Trigonal V4WC4P from first principles

This crystal was modelled from Ti4WC4N (R-3m; itself a constructed crystal) by replacing Ti by V, then replacing N by P.

Method
Structure relaxed by r2SCAN in our DFT code. Relaxed separately: the hybrid HSE06 (our DFT code) and PBEsol (our DFT code).

Computing times, on virtual CPUs of a shared AMD EPYC server
Method | k-points | One run
r2SCAN (our DFT code) | 11×11×11 | 74 s on 1 CPU
PBEsol (our DFT code) | 11×11×11 | 57 s on 1 CPU
r2SCAN+rVV10 (our DFT code) | 11×11×11 | 50 s on 1 CPU
mBEEF (VASP) | 11×11×11 | not given
HSEsol (our DFT code) | 10×10×10 | 32 s on 12 CPUs
HSE06 (our DFT code) | 10×10×10 | 40 s on 12 CPUs
PBEsol+DMFT (w2dynamics) | 14×14×14 | not given
One run is the wall time to compute the 10-atom cell from scratch, at fixed geometry with those k-points, plus any analysis of its bands, orbitals and charges, which differs between methods. DMFT's k-points and times are for primitive cells, which can have fewer atoms, and one run covers its bands and all the iterations of its loop.

The formation energy's elemental references include diamond-cubic C and orthorhombic P. HSE06 tends to make a metal's bands too wide and its moments too large, so a GGA is often nearer to measurement. The density of states is a broadened average over interpolated bands, and can be 20% or more from the value at the Fermi level itself.

Structure
The crystal is trigonal (R-3m). Its primitive cell in extended XYZ format, in Å:
10
Lattice="3.0013 0 0 -1.5006 -2.5992 0 0 1.7328 -13.0369" pbc="T T T"
C 1.501 -0.866 -9.35
C 0 0 -3.687
C 1.501 -0.866 -1.28
C 0 0 -11.757
P 1.501 0.866 -6.518
V 1.501 -0.866 -4.691
V 0 0 -8.346
V 1.501 0.866 -10.551
V 0 -1.733 -2.486
W 0 0 0

Properties
Property | r2SCAN | HSE06 | PBEsol
Formation energy (eV/atom) | −0.454 | −0.424 | −0.444
Volume per atom (Å³) | 10.17 | 9.93 | 9.97
Bulk modulus (GPa) | 275 | n/a | 283
Density of states at E_F (states/eV per atom) | 0.70 | 0.53 | 0.71
Shear modulus (GPa) | 123 | n/a | 118
Debye temperature from elasticity (K) | 617 | n/a | 603

It has no band gap in r2SCAN, and the states at the Fermi level are mainly V d. It has none in HSEsol or HSE06 either. Dynamical mean-field theory (PBEsol+DMFT in w2dynamics; U = 5.8 eV and J = 0.64 eV on V d; a static U of 2 eV on P p) describes the paramagnet at 600 K. Such results depend on U and J, and some true Mott insulators stay metals. The paramagnet is a Fermi liquid. It has a mass enhancement of 1.2 and no large unscreened d moment.

Stability
At 0 K, PBEsol finds no imaginary vibration at the zone centre, though the machine-learned potential PET-MAD-S 1.6 finds it unstable, with imaginary vibration in a supercell of 40 atoms (down to 93i cm⁻¹).